Relaxed structures: amorphous SiO2/HfO2 with an oxide layer of 50% Ca and 50% Gd

Each slab has the added oxide between SiO2 below and HfO2 above. Learned potentials melted, quenched and relaxed it. DFT then relaxed only its middle, for up to 12 steps.

A slab (Ca4Gd4Hf24O106Si24), relaxed in r2SCAN:
162
Lattice="10.5 0 0 0 10.5 0 0 0 29" pbc="T T F"
O 7.506 3.908 5.124
O 5.923 6.235 5.314
O 10.264 2.8 5.401
Si 8.931 3.667 5.91
Si 6.281 4.722 5.885
O 3.517 6.931 5.943
O 1.143 0.468 6.032
O 2.437 2.69 6.038
O 4.933 3.802 5.957
O 5.306 8.948 5.956
O 4.754 1.205 6.249
O 9.44 5.187 6.22
Si 5.055 7.336 6.179
Si 0.943 2.064 6.317
O 1.452 8.335 6.438
Si 3.985 2.627 6.586
O 1.377 5.684 6.763
Si 2.263 7.018 6.946
Si 4.836 10.209 6.914
Si 1.723 9.815 7.016
O 8.547 2.899 7.293
O 3.308 9.922 7.341
O 6.855 5.044 7.374
Si 10.419 5.594 7.441
O 5.298 7.05 7.766
O 0.447 2.175 7.886
O 3.798 2.827 8.191
O 10.167 6.987 8.218
O 5.816 10.239 8.22
Si 6.586 6.3 8.359
O 7.691 7.498 8.424
O 1.031 9.946 8.438
Si 9.658 3 8.471
O 2.628 7.058 8.526
O 10.247 4.505 8.623
Si 9.067 7.524 9.277
O 5.876 2.132 9.424
Si 5.906 0.503 9.585
Si 4.485 2.966 9.659
O 9.605 8.952 9.745
O 4.286 4.526 9.932
O 6.373 5.882 9.903
Si 0.6 9.546 9.933
O 9.242 2.578 9.96
Si 2.559 7.221 10.119
O 7.236 0.146 10.421
O 1.813 8.615 10.5
O 4.62 10.494 10.462
O 8.901 6.676 10.62
O 4.102 7.099 10.636
Si 4.999 5.734 10.756
O 1.683 6.074 10.861
O 0.355 0.128 11.101
O 4.077 2.358 11.169
Si 9.061 2.955 11.544
Si 4.353 0.83 11.831
Si 7.32 0.784 11.907
O 7.581 2.369 11.905
O 9.055 4.49 11.899
Si 8.969 6.095 12.117
O 5.184 5.359 12.29
Si 10.157 0.464 12.532
O 10.091 2.095 12.464
Si 1.483 6.07 12.497
O 5.858 0.632 12.648
O 8.519 -0.001 12.676
O 3.22 0.568 12.842
O 10.396 6.498 12.825
O 7.817 6.571 13.14
Ca 3.776 3.662 13.24
O 1.856 4.664 13.152
O 2.385 7.174 13.255
O 0.367 10.232 13.759
Ca 2.504 9.285 13.86
Gd 5.589 6.813 13.979
O 4.273 5.372 14.924
O 4.875 8.866 15.042
Gd 6.921 10.084 15.109
Ca 8.914 6.267 15.235
O 4.177 2.794 15.339
Ca 2.085 5.777 15.258
O 10.409 4.63 15.354
O 8.646 0.979 15.507
O 6.618 6.061 15.77
Gd 0.138 0.12 15.948
O 2.568 0.213 15.867
O 7.753 8.325 15.958
O 0.918 2.16 16.052
O 6.972 3.317 16.129
O 2.302 7.972 16.129
Hf 5.357 4.373 16.302
Si 0.323 3.633 16.513
Hf 2.981 2.131 16.704
Hf 3.729 9.325 16.764
O 6.623 0.442 17.07
Hf 8.001 1.968 17.099
O 1.844 4.08 17.061
Hf 6.749 7.358 17.446
O 10.345 8.99 17.399
O 9.654 3.302 17.64
O 10.366 6.154 17.59
O 4.242 3.543 17.834
O 4.013 0.725 17.877
Hf 1.32 7.572 17.933
O 5.448 8.775 17.911
O 6.031 5.477 18.064
O 9.352 0.784 18.268
O 2.71 6.22 18.356
O 2.506 9.172 18.434
O 8.222 7.483 18.771
O 1.947 2.18 18.912
O 6.71 2.211 18.927
Hf 6.013 0.215 19.013
Hf 2.589 4.435 19.012
Hf 9.501 9.347 19.16
Hf 6.079 4.06 19.437
Hf 9.568 6.019 19.411
Hf 2.626 0.344 19.506
Gd 10.266 2.22 19.687
O 0.198 7.697 19.677
O 0.652 4.562 19.907
O 7.658 9.962 19.893
O 7.941 4.718 19.956
O 0.658 10.408 20.003
O 4.272 4.489 20.102
O 4.406 10.231 20.107
O 2.54 0.921 21.647
O 6.041 0.925 21.647
O 9.541 0.92 21.648
O 2.539 6.169 21.631
O 6.037 6.173 21.63
O 9.543 6.169 21.634
O 2.54 3.639 21.831
O 6.042 3.644 21.834
O 9.544 3.639 21.829
O 2.539 8.894 21.838
O 6.041 8.898 21.841
O 9.539 8.893 21.838
Hf 0.792 4.756 22.113
Hf 4.29 4.755 22.112
Hf 7.794 4.755 22.11
Hf 0.79 10.008 22.13
Hf 4.29 10.008 22.129
Hf 7.791 10.009 22.131
Hf 2.541 2.171 23.229
Hf 6.042 2.173 23.229
Hf 9.543 2.173 23.228
Hf 2.539 7.415 23.22
Hf 6.039 7.415 23.22
Hf 9.54 7.417 23.221
O 0.794 0.874 23.606
O 4.292 0.873 23.605
O 7.792 0.876 23.606
O 0.79 3.318 23.647
O 4.29 3.316 23.645
O 7.794 3.318 23.644
O 0.793 6.119 23.59
O 4.289 6.118 23.588
O 7.788 6.121 23.584
O 4.288 8.559 23.649
O 0.788 8.561 23.651
O 7.791 8.561 23.653

A slab (Ca4Gd4Hf24O106Si24), relaxed in r2SCAN:
162
Lattice="10.5 0 0 0 10.5 0 0 0 29" pbc="T T F"
O 0.204 5.249 5.266
O 2.096 7.242 5.399
O 9.776 2.42 5.521
O 10 7.893 5.621
O 7.37 8.236 5.604
O 7.091 1.838 5.666
O 4.869 7.239 5.735
O 8.949 10.359 5.73
Si 0.604 6.722 5.886
Si 10.411 3.842 6.103
Si 8.625 1.405 6.152
Si 3.409 7.758 6.244
Si 8.78 8.806 6.203
O 4.255 3.054 6.271
O 3.461 9.398 6.268
Si 6.324 7.329 6.457
Si 5.748 2.313 6.554
O 7.015 5.874 6.646
O 1.421 3.504 6.686
O 9.135 4.276 7.015
O 5.224 0.851 7.075
Si 2.862 2.906 7.192
Si 3.783 0.12 7.299
O 2.651 1.291 7.262
O 6.499 3.457 7.426
Si 7.624 4.631 7.47
O 0.657 6.54 7.504
O 3.221 7.095 7.722
O 8.755 1.414 7.795
O 6.136 8.044 7.92
O 8.639 8.682 7.851
Si 1.826 6.92 8.545
O 3.176 3.6 8.651
Si 7.291 8.768 8.81
O 3.758 9.966 8.76
O 7.843 4.937 9.033
O 7.026 10.352 9.058
Si 8.141 1.031 9.244
O 1.758 8.267 9.472
O 2.157 5.752 9.647
O 4.89 5.79 9.586
Si 3.559 4.817 9.694
O 7.57 2.389 9.845
Si 3.134 9.113 9.965
O 6.972 7.843 10.128
O 9.183 0.333 10.262
Si 7.9 3.924 10.36
Si 5.532 7.046 10.5
O 4.3 8.132 10.504
O 9.515 4.006 10.754
O 3.662 4.154 11.138
O 2.613 10.137 11.101
O 7.052 4.135 11.657
Si 9.59 0.479 11.833
O 0.047 1.794 11.883
Ca 0.944 6.449 11.94
Si 10.273 3.37 12.039
O 1.22 4.103 11.978
O 5.85 6.569 11.991
O 0.119 9.743 12.11
Si 1.719 9.756 12.415
Si 2.793 4.197 12.495
O 2.061 8.238 12.772
O 8.42 0.554 12.922
O 3.218 2.83 13.229
O 2.759 5.591 13.245
Si 6.615 6.684 13.428
O 8.053 7.564 13.351
O 9.574 3.664 13.453
O 1.997 0.376 13.576
Ca 7.257 3.357 13.745
Ca 7.01 9.667 13.97
Si 2.733 1.683 14.244
O 0.205 6.199 14.187
O 5.669 7.789 14.22
O 6.844 5.408 14.331
Gd 2.099 7.338 14.801
O 4.113 1.153 14.907
Hf 9.318 7.447 14.96
O 1.558 2.309 15.182
O 0.288 8.805 15.17
Gd 0.029 4.2 15.381
Gd 0.033 0.523 15.709
O 3.333 8.929 15.695
O 8.226 8.992 15.735
O 6.421 1.991 15.845
O 9.184 2.57 16.001
O 3.662 6.212 16.012
Si 5.211 0.929 16.104
Hf 4.882 7.858 16.061
O 5.801 9.885 16.105
O 9.085 5.945 16.325
O 9.22 0.31 17.515
O 1.473 0.935 17.506
O 4.27 1.078 17.461
Hf 7.895 2.382 17.506
O 1.405 7.219 17.543
O 1.452 4.155 17.617
O 6.533 7.569 17.564
Hf 7.706 9.427 17.604
O 4.067 4.058 17.747
O 7.06 4.253 17.814
Ca 2.701 9.475 17.835
Hf 3.015 5.877 17.932
O 6.829 0.728 18.014
Hf 7.998 6.109 18.046
O 4.011 7.687 17.962
Hf 2.816 2.499 18.08
O 9.049 8.061 18.383
O 9.467 2.793 18.805
Gd 0.065 0.758 19.218
O 9.586 5.71 19.178
Hf 0.332 7.487 19.186
Hf 5.5 4.134 19.298
Hf 0.315 4.157 19.335
Hf 5.39 0.742 19.408
Hf 5.376 7.763 19.41
O 4.365 5.853 19.503
O 4.321 9.58 19.521
O 4.188 2.401 19.602
O 1.187 9.285 19.626
O 1.557 2.484 19.74
O 6.862 9.309 19.706
O 6.755 2.479 19.795
O 1.614 5.862 19.762
O 6.844 5.994 19.774
O 0.393 0.656 21.427
O 5.641 0.655 21.428
O 0.392 4.154 21.425
O 5.641 4.155 21.43
O 0.391 7.661 21.426
O 5.642 7.654 21.426
O 2.921 0.659 21.622
O 8.171 0.653 21.627
O 2.92 4.158 21.623
O 8.168 4.152 21.623
O 2.919 7.66 21.619
O 8.17 7.656 21.625
Hf 1.806 2.408 21.91
Hf 7.055 2.402 21.913
Hf 1.806 5.91 21.907
Hf 7.056 5.904 21.912
Hf 1.803 9.41 21.908
Hf 7.055 9.405 21.913
Hf 4.389 0.656 23.013
Hf 9.643 0.654 23.015
Hf 4.392 4.157 23.015
Hf 9.643 4.154 23.01
Hf 4.389 7.658 23.01
Hf 9.642 7.657 23.013
O 0.437 2.408 23.383
O 3.244 2.409 23.439
O 5.686 2.405 23.387
O 8.496 2.405 23.44
O 0.438 5.909 23.38
O 3.246 5.91 23.434
O 5.688 5.909 23.386
O 8.498 5.904 23.435
O 0.434 9.41 23.382
O 3.239 9.409 23.438
O 5.68 9.405 23.381
O 8.491 9.405 23.446

A slab (Ca4Gd4Hf24O106Si24), relaxed in r2SCAN:
162
Lattice="10.5 0 0 0 10.5 0 0 0 29" pbc="T T F"
O 7.592 0.254 5.271
O 5.003 0.852 5.261
O 8.409 8.034 5.276
O 2.281 0.068 5.547
O 10.147 10.115 5.497
O 7.334 5.437 5.648
O 4.732 4.597 5.711
O 6.743 2.852 5.816
Si 8.635 9.6 5.798
Si 6.46 1.243 5.931
O 3.147 2.494 6.014
O 2.041 4.934 5.984
Si 3.574 0.929 6.059
O 9.927 5.965 6.081
Si 8.407 6.592 6.106
Si 6.264 4.363 6.266
Si 3.355 4.049 6.399
Si 0.918 10.482 6.445
Si 0.693 5.272 6.852
O 0.814 1.424 7.168
O 8.428 9.501 7.407
O 3.861 0.274 7.535
O 6.341 0.931 7.523
O 0.218 3.897 7.517
O 7.872 6.981 7.598
O 0.94 9.397 7.649
O 5.873 8.886 7.714
O 6.105 4.55 7.898
O 3.555 4.084 8.025
O 1.153 6.205 8.08
Si 7.405 8.448 8.103
Si 5.293 10.36 8.176
Si 0.314 2.493 8.258
O 9.287 2.164 8.651
Si 4.897 4.13 8.938
Si 1.118 9.191 9.228
O 1.34 2.532 9.446
Si 1.262 6.442 9.664
O 7.533 8.445 9.702
O 5.457 0.019 9.775
O 0.427 7.88 9.812
O 4.944 2.813 9.908
O 2.782 6.915 9.928
O 4.836 5.318 9.997
O 1.94 10.143 10.1
Si 8.709 2.266 10.177
O 8.044 0.803 10.483
O 7.426 3.275 10.542
O 0.682 5.238 10.549
Ca 2.785 1.615 10.641
O 5.19 7.753 10.671
Si 4.121 6.546 10.81
Si 6.589 0.237 10.972
O 9.839 2.92 11.142
Si 6.747 7.995 11.088
Si 5.964 2.925 11.234
Si 0.546 3.969 11.614
O 5.89 1.423 11.835
O 7.455 6.896 11.93
O 6.733 9.443 11.902
O 1.98 3.352 12.032
O 3.703 6.183 12.276
O 5.642 3.938 12.391
Ca 7.905 4.905 12.471
O 10.251 4.646 12.894
Gd 3.567 4.358 13.407
O 9.494 1.134 14.263
O 1.682 5.34 14.321
Si 0.015 4.971 14.519
O 8.335 4.508 14.598
Ca 7.711 9.013 14.968
O 10.013 6.384 15.114
O 2.198 7.83 15.111
O 1.552 0.724 15.242
O 3.244 3.111 15.248
Si 10.428 0.381 15.332
O 10.069 9.305 15.312
O 6.966 0.671 15.439
O 3.95 5.678 15.426
Si 2.432 6.308 15.444
O 0.191 3.637 15.46
Gd 8.371 2.382 15.698
O 7.045 6.738 15.733
Si 7.55 5.216 15.879
O 5.328 9.236 16.028
Ca 3.01 9.613 16.031
O 6.277 4.153 16.056
Hf 1.591 2.481 16.331
Hf 0.056 7.686 16.586
O 10.114 1.317 16.742
Hf 4.389 4.022 16.733
O 1.665 6.106 16.876
Hf 5.889 0.381 17.026
O 8.583 4.865 17.104
O 4.287 1.694 17.158
Gd 5.558 7.433 17.324
O 8.786 8.423 17.343
O 1.315 8.97 17.401
O 2.57 3.765 17.632
O 7.387 1.757 17.7
O 4.16 5.713 18.053
O 1.671 1.593 18.272
O 3.788 9.067 18.265
O 10.444 6.663 18.517
O 6.52 9.35 18.47
O 6.778 5.822 18.643
Hf 1.658 5.384 18.837
O 5.204 3.449 18.923
Hf 8.823 5.485 18.985
Hf 3.451 2.109 19.083
O 0.065 4.139 19.091
Hf 8.553 9.107 19.149
Hf 1.737 9.079 19.276
O 5.225 0.9 19.434
Gd 10.266 1.787 19.356
O 10.387 9.971 19.415
Hf 6.775 2.208 19.475
Hf 5.226 5.472 19.75
Hf 4.909 9.372 19.822
O 2.29 7.228 19.884
O 5.111 7.417 19.934
O 2.894 0.173 20.029
O 8.069 0.555 19.978
O 8.032 3.732 19.97
O 2.876 3.92 20.027
O 8.33 7.345 20.018
O 1.317 2.083 21.583
O 6.565 2.087 21.594
O 1.314 5.587 21.587
O 6.561 5.589 21.6
O 1.312 9.078 21.583
O 6.559 9.082 21.596
O 3.845 2.082 21.784
O 9.092 2.084 21.788
O 3.844 5.583 21.781
O 9.09 5.584 21.788
O 3.841 9.08 21.789
O 9.088 9.08 21.792
Hf 2.732 0.331 22.066
Hf 7.98 0.332 22.078
Hf 2.73 3.832 22.066
Hf 7.978 3.833 22.081
Hf 2.727 7.33 22.069
Hf 7.974 7.332 22.082
Hf 0.07 2.08 23.171
Hf 5.315 2.081 23.178
Hf 0.065 5.581 23.174
Hf 5.309 5.581 23.181
Hf 0.068 9.078 23.173
Hf 5.313 9.08 23.181
O 1.363 0.329 23.537
O 6.61 0.334 23.549
O 1.363 3.828 23.54
O 1.363 7.334 23.547
O 4.168 0.333 23.6
O 9.423 0.332 23.6
O 4.167 3.834 23.598
O 6.609 3.829 23.555
O 9.422 3.834 23.602
O 4.166 7.328 23.6
O 6.61 7.336 23.561
O 9.421 7.329 23.605

A slab (Ca4Gd4Hf24O106Si24), relaxed in r2SCAN:
162
Lattice="10.5 0 0 0 10.5 0 0 0 29" pbc="T T F"
O 1.678 7.81 5.187
O 2.26 10.498 5.42
O 1.025 2.388 5.63
O 1.518 5.007 5.685
O 9.948 6.637 5.653
O 4.038 8.484 5.839
Si 2.509 8.99 5.945
O 7.526 5.428 5.958
Si 1.042 6.544 5.969
Si 2.102 1.363 6.295
O 3.497 2.172 6.285
O 5.216 6.1 6.32
O 5.687 0.768 6.445
O 5.747 3.474 6.36
Si 0.705 3.779 6.405
O 9.637 4.157 6.378
Si 9.001 5.64 6.507
Si 6.244 4.941 6.806
Si 4.938 7.596 6.848
Si 4.978 2.168 6.9
O 6.199 8.6 7.12
O 2.074 9.091 7.498
O 1.365 6.654 7.568
Si 6.011 10.142 7.587
O 1.629 1.094 7.844
O 0.963 3.523 8.007
O 8.922 6.267 7.999
O 4.189 7.248 8.216
O 7.383 0.137 8.254
O 9.574 1.588 8.303
O 6.573 4.87 8.413
O 4.911 2.234 8.543
Si 1.471 7.997 8.493
Si 0.591 2.062 8.647
O 4.709 10.22 8.612
O 10.448 8.305 8.92
Si 8.236 1.189 9.122
Si 6.109 3.382 9.144
Si 9.189 7.301 9.248
O 7.442 2.546 9.363
O 7.968 8.294 9.71
Si 3.797 7.26 9.778
O 2.247 7.723 9.862
O 0.789 2.055 10.21
Si 4.789 10.023 10.238
O 3.951 5.781 10.374
O 8.62 0.349 10.502
O 5.744 3.852 10.617
O 9.448 6.4 10.569
O 4.485 8.452 10.623
Si 7.757 9.467 10.838
O 6.282 10.165 10.774
O 3.852 0.616 10.983
Si 4.523 4.599 11.306
O 3.457 3.37 11.526
Ca 1.132 3.529 11.675
O 1.206 5.976 11.911
Si 10.088 5.944 11.988
Si 3.774 1.802 12.099
O 8.005 8.983 12.343
O 9.626 4.447 12.377
O 5.099 5.256 12.646
O 2.349 1.658 12.871
O 5.058 1.845 13.025
O 0.658 9.96 12.975
Gd 1.452 7.817 13.229
O 9.805 6.935 13.272
Ca 8.756 0.366 13.444
Si 1.19 0.812 13.676
O 10.482 1.887 13.836
Si 4.658 5.982 14.026
O 3.345 6.913 13.981
Gd 7.901 7.629 14.303
Gd 9.583 3.978 14.519
O 5.84 6.929 14.573
O 7.849 2.582 15.021
O 1.897 0.372 15.088
Gd 5.457 2.425 15.081
O 4.441 4.702 15.051
O 7.948 9.595 15.127
O 1.083 4.539 15.169
O 1.16 8.313 15.378
O 8.42 5.734 15.652
O 5.758 0.532 16.125
Hf 2.747 4.145 16.117
Si 1.552 9.689 16.154
O 3.75 2.378 16.432
Ca 4.276 7.535 16.368
Ca 0.311 6.509 16.487
Si 8.126 2.546 16.639
O 8.653 1.039 16.935
O 2.674 6.017 16.939
O 2.946 9.351 17.016
Hf 7.357 9.903 17.017
O 9.354 3.527 17.086
O 8.357 7.885 17.19
O 0.412 10.124 17.2
O 6.756 3.217 17.271
Hf 7.651 5.947 17.548
O 5.636 8.988 17.646
Hf 4.526 0.575 17.812
O 5.756 6.405 17.827
O 2.071 3.875 17.955
O 9.497 5.891 18.369
O 6.407 0.772 18.543
Hf 9.927 0.698 18.641
O 2.537 0.753 18.601
O 0.987 7.531 18.737
O 8.517 9.752 18.943
Hf 2.411 5.797 18.953
O 4.516 2.228 19.095
O 3.605 7.432 19.134
Hf 2.329 9.171 19.078
Hf 9.601 3.87 19.159
Hf 9.354 7.909 19.191
O 8.457 2.093 19.253
O 0.481 2.259 19.322
Hf 6.489 2.656 19.274
Hf 5.578 7.87 19.279
Hf 2.538 2.613 19.37
O 7.631 4.485 19.556
O 7.525 7.247 19.579
O 4.261 9.78 19.677
O 3.847 4.703 19.767
O 0.778 4.852 19.826
O 0.544 9.888 19.787
O 2.418 3.391 21.327
O 5.92 3.391 21.328
O 9.421 3.393 21.33
O 2.42 8.641 21.316
O 5.917 8.643 21.317
O 9.42 8.646 21.315
O 2.419 0.667 21.511
O 5.919 0.668 21.514
O 9.419 0.672 21.512
O 2.42 5.915 21.522
O 5.921 5.915 21.52
O 9.42 5.918 21.51
Hf 0.669 4.801 21.811
Hf 4.17 4.801 21.812
Hf 7.67 4.8 21.812
Hf 0.669 10.053 21.798
Hf 4.168 10.051 21.796
Hf 7.67 10.054 21.797
Hf 2.42 2.133 22.906
Hf 5.92 2.133 22.909
Hf 9.42 2.134 22.91
Hf 2.42 7.389 22.903
Hf 5.921 7.39 22.903
Hf 9.42 7.388 22.897
O 0.669 0.984 23.329
O 4.168 0.984 23.327
O 7.669 0.984 23.331
O 0.671 3.427 23.283
O 4.168 3.426 23.281
O 7.668 3.426 23.285
O 0.665 6.239 23.332
O 4.17 6.24 23.335
O 7.673 6.24 23.332
O 0.668 8.679 23.269
O 4.168 8.68 23.27
O 7.666 8.679 23.266

A slab (Ca4Gd4Hf24O106Si24), relaxed in r2SCAN:
162
Lattice="10.5 0 0 0 10.5 0 0 0 29" pbc="T T F"
O 5.72 2.302 5.319
O 0.426 2.668 5.254
O 3.056 2.138 5.376
O 8.345 2.953 5.406
O 6.562 4.777 5.884
Si 6.883 3.196 6.014
Si 9.728 3.36 6.114
Si 4.426 1.811 6.167
Si 1.737 2.535 6.21
O 10.031 4.957 6.239
O 4.343 6.039 6.209
O 3.531 8.483 6.287
O 1.696 6.511 6.388
O 4.562 0.267 6.543
Si 3.181 6.99 6.789
Si 5.746 5.693 6.933
O 1.871 3.975 6.978
Si 0.891 5.282 7.079
O 1.403 1.349 7.286
O 6.633 6.939 7.421
Si 4.098 9.515 7.41
O 4.299 2.592 7.59
O 6.863 2.815 7.609
O 9.836 2.84 7.669
O 9.449 0.381 8.143
Si 0.095 1.511 8.241
O 5.412 4.876 8.295
O 5.341 8.984 8.299
Si 5.512 3.273 8.409
O 3.284 7.019 8.423
O 7.892 8.933 8.471
O 0.522 5.616 8.618
Si 6.588 8.017 8.625
O 2.936 9.624 8.561
Si 8.628 10.052 9.319
Si 2.788 8.281 9.443
O 1.244 7.952 9.705
O 0.665 1.524 9.771
O 7.65 0.661 10.016
O 5.317 3.139 9.992
Si 0.687 6.444 9.983
O 6.299 7.259 9.962
Ca 4.624 5.945 10.243
O 9.285 9.208 10.547
O 9.822 6.638 10.772
O 3.624 8.088 10.804
O 1.802 5.642 10.864
Si 1.371 1.652 11.247
O 2.108 3.114 11.287
O 6.619 4.887 11.413
Si 7.696 1.269 11.517
O 8.574 2.652 11.49
Si 5.757 3.505 11.551
Si 9.251 7.931 11.603
O 2.41 0.53 11.77
O 6.251 1.974 11.928
Si 1.619 4.485 12.03
O 7.847 7.306 12.17
O 0.219 1.695 12.39
O 0.021 4.279 12.427
O 5.228 6.838 12.386
Si 4.296 8.22 12.362
Si 6.767 6.164 12.527
O 4.993 9.636 12.506
O 4.555 3.696 12.562
O 7.976 0.244 12.66
Si 9.649 2.894 12.693
Gd 4.348 1.133 12.919
O 10.112 8.417 12.867
O 2.31 4.952 13.362
Ca 1.549 9.418 13.374
O 3.219 7.867 13.489
O 6.699 5.48 13.958
O 9.053 3.003 14.165
Gd 4.187 5.589 14.431
Gd 8.709 9.695 14.351
O 0.222 0.18 14.647
O 5.14 1.614 14.884
Ca 0.357 4.616 14.96
O 7.821 7.865 15.044
O 1.689 2.7 15.23
O 2.585 0.479 15.533
Si 1.077 1.188 15.561
Gd 7.163 2.795 15.618
O 8.337 0.729 15.909
O 5.038 3.953 15.876
Hf 3.683 2.392 16.043
O 8.683 5.348 15.986
O 2.378 5.415 15.953
Si 7.53 6.597 15.956
O 5.914 6.311 16.287
O 0.415 1.273 17.077
O 7.981 7.037 17.53
O 6.719 1.746 17.593
Hf 9.026 0.148 17.666
O 3.953 1.285 17.672
O 0.172 3.969 17.671
O 10.454 9.235 17.666
O 3.529 3.712 17.759
Hf 1.945 5.13 17.815
Hf 5.272 5.156 17.843
O 4.145 9.166 17.801
Ca 2.115 10.234 17.805
O 7.221 4.275 17.871
O 7.274 9.573 17.892
Hf 9.102 5.379 18.149
O 0.471 6.475 18.128
Hf 5.565 0.098 18.241
O 3.487 6.252 18.396
O 9.018 1.596 19.063
O 5.771 6.753 19.111
Hf 0.29 2.649 19.254
Hf 7.169 2.772 19.283
Hf 4.011 7.931 19.309
Hf 7.38 7.998 19.258
Hf 0.086 8.069 19.299
O 1.917 1.468 19.415
Hf 3.669 2.5 19.4
O 2.036 8.759 19.644
O 5.399 3.99 19.671
O 8.982 6.746 19.69
O 5.47 1.432 19.754
O 1.937 4.033 19.756
O 9.014 4.008 19.76
O 5.602 9.234 19.839
O 9.01 9.336 19.789
O 0.253 2.838 21.425
O 3.755 2.839 21.421
O 7.263 2.836 21.425
O 0.253 8.09 21.414
O 3.754 8.091 21.415
O 7.258 8.085 21.417
O 0.253 0.117 21.608
O 3.757 0.117 21.611
O 7.256 0.113 21.606
O 0.251 5.364 21.617
O 3.753 5.363 21.618
O 7.255 5.363 21.617
Hf 2.001 4.249 21.907
Hf 9.003 4.246 21.912
Hf 5.504 4.251 21.909
Hf 2.003 9.502 21.895
Hf 5.505 9.5 21.898
Hf 9.004 9.496 21.895
Hf 0.253 1.581 23.004
Hf 3.756 1.585 23.003
Hf 7.257 1.579 23.004
Hf 0.252 6.838 23
Hf 3.751 6.839 23.001
Hf 7.254 6.836 23.003
O 2.004 0.435 23.423
O 5.508 0.435 23.427
O 9.002 0.43 23.424
O 2.005 2.876 23.378
O 5.503 2.877 23.378
O 9.005 2.873 23.387
O 2.001 5.689 23.431
O 5.503 5.691 23.43
O 9.001 5.687 23.434
O 2 8.13 23.367
O 5.5 8.131 23.373
O 9.004 8.128 23.373

A slab (Ca4Gd4Hf24O106Si24), relaxed in r2SCAN:
162
Lattice="10.5 0 0 0 10.5 0 0 0 29" pbc="T T F"
O 8.34 2.939 5.194
O 9.342 5.638 5.434
O 2.795 9.296 5.625
O 4.373 0.968 5.782
O 0.444 3.66 5.793
O 0.24 7.899 5.758
Si 9.357 4.074 5.88
O 2.63 5.498 5.899
O 7.881 7.636 6.155
O 5.598 9.187 6.205
O 5.832 3.13 6.323
Si 9.432 7.019 6.301
Si 4.148 9.952 6.33
O 2.979 3.093 6.399
Si 1.805 4.212 6.524
O 5.072 6.774 6.492
Si 1.552 8.604 6.497
Si 4.413 2.364 6.631
Si 7.42 2.819 6.603
Si 6.339 7.835 6.769
Si 3.541 6.37 6.947
O 8.438 3.956 7.279
O 2.469 7.542 7.362
O 0.802 9.751 7.361
O 7.462 1.465 7.536
O 9.897 6.681 7.842
O 3.784 10.035 7.922
O 1.189 4.68 7.981
O 4.423 2.023 8.219
O 3.766 5.393 8.222
O 6.7 7.83 8.347
Si 0.62 0.262 8.6
O 9.77 1.144 8.587
O 1.883 1.278 8.601
Si 3.447 0.871 8.784
Si 0.252 5.694 8.842
Si 8.202 1.289 8.991
Si 7.784 8.548 9.378
O 9.426 8.47 9.446
O 7.591 10.215 9.443
O 1.564 6.285 9.646
Si 3.242 6.155 9.654
O 7.813 2.41 10.011
O 9.587 5.459 10.031
O 3.881 7.562 9.99
O 0.639 10.093 10.132
O 3.879 0.707 10.345
O 7.517 7.338 10.477
O 3.763 5.07 10.785
Si 10.243 8.904 10.815
Si 8.29 5.963 10.915
O 7.195 4.763 10.999
Si 7.094 3.156 11.26
O 5.575 2.618 11.393
Ca 4.452 8.991 11.545
Si 4.196 1.736 11.633
O 0.774 7.916 11.573
O 2.955 2.808 11.764
O 8.999 9.128 11.902
Si 3.03 4.427 12.066
O 1.674 5.378 12.226
O 8.03 2.823 12.52
O 8.643 6.497 12.472
Si 1.636 6.995 12.615
O 4.365 0.661 12.798
Si 8.034 8.096 12.817
O 6.42 8.154 12.773
O 3.105 7.64 12.978
O 3.724 4.576 13.523
Ca 4.903 6.512 13.869
O 10.206 1.227 14.126
Hf 9.071 2.894 14.142
O 0.888 7.016 14.051
O 8.533 8.269 14.367
O 10.485 4.211 14.542
O 7.742 4.541 14.945
Gd 9.479 6.221 14.85
Ca 3.949 0.818 14.977
O 2.113 2.175 15.055
Si 0.887 1.152 15.288
Gd 2.178 4.395 15.314
O 7.842 1.855 15.379
O 1.325 10.102 15.44
Ca 8.769 10.273 15.479
O 3.586 6.152 15.734
Gd 2.235 8.038 15.656
O 4.963 2.562 16.049
O 4.162 9.308 15.97
Hf 6.827 3.332 16.187
O 0.41 6.437 16.547
O 0.008 1.645 16.595
O 8.169 3.505 17.74
O 5.768 0.651 17.792
O 2.979 3.983 17.751
O 5.758 4.141 17.808
Gd 4.395 5.956 17.846
O 8.294 7.27 17.799
O 5.658 7.766 17.805
O 2.944 7.872 17.846
O 8.565 10.399 17.811
O 3.205 0.77 17.872
Hf 4.526 9.428 17.887
Hf 4.528 2.384 18.087
O 0.165 4.216 18.104
Hf 9.866 2.382 18.311
Hf 9.903 6.183 18.267
O 0.131 8.248 18.65
Si 9.665 9.581 18.747
O 0.26 0.241 18.966
Hf 7.014 7.552 19.328
Hf 7.048 0.574 19.397
Hf 1.83 4.218 19.418
Hf 2.1 0.813 19.525
Hf 7.091 4.138 19.456
Hf 1.989 7.625 19.543
O 5.993 2.362 19.597
O 6.019 5.859 19.614
O 6.013 9.395 19.644
O 0.867 2.467 19.671
O 0.793 6.006 19.704
O 3.226 5.946 19.839
O 8.55 2.192 19.891
O 3.337 2.452 19.908
O 8.559 5.686 19.865
O 3.048 9.44 19.893
O 8.612 9.306 19.964
O 2.113 0.623 21.574
O 7.364 0.623 21.564
O 2.113 4.122 21.573
O 7.365 4.122 21.563
O 2.114 7.621 21.574
O 7.365 7.621 21.563
O 4.639 0.617 21.768
O 9.891 0.617 21.765
O 4.639 4.117 21.768
O 9.892 4.119 21.764
O 4.639 7.616 21.767
O 9.892 7.619 21.762
Hf 8.778 2.368 22.048
Hf 8.778 5.868 22.048
Hf 8.779 9.367 22.048
Hf 3.526 2.368 22.06
Hf 3.526 5.867 22.06
Hf 3.527 9.367 22.059
Hf 6.115 7.616 23.149
Hf 0.861 0.616 23.156
Hf 6.115 0.616 23.15
Hf 0.861 4.117 23.156
Hf 6.115 4.116 23.15
Hf 0.861 7.617 23.155
O 2.155 2.371 23.533
O 7.408 2.37 23.52
O 2.155 5.868 23.532
O 7.408 5.869 23.518
O 2.156 9.37 23.53
O 7.407 9.369 23.518
O 4.968 2.366 23.581
O 10.214 2.367 23.576
O 4.968 5.867 23.581
O 10.214 5.869 23.578
O 4.968 9.366 23.581
O 10.214 9.366 23.578
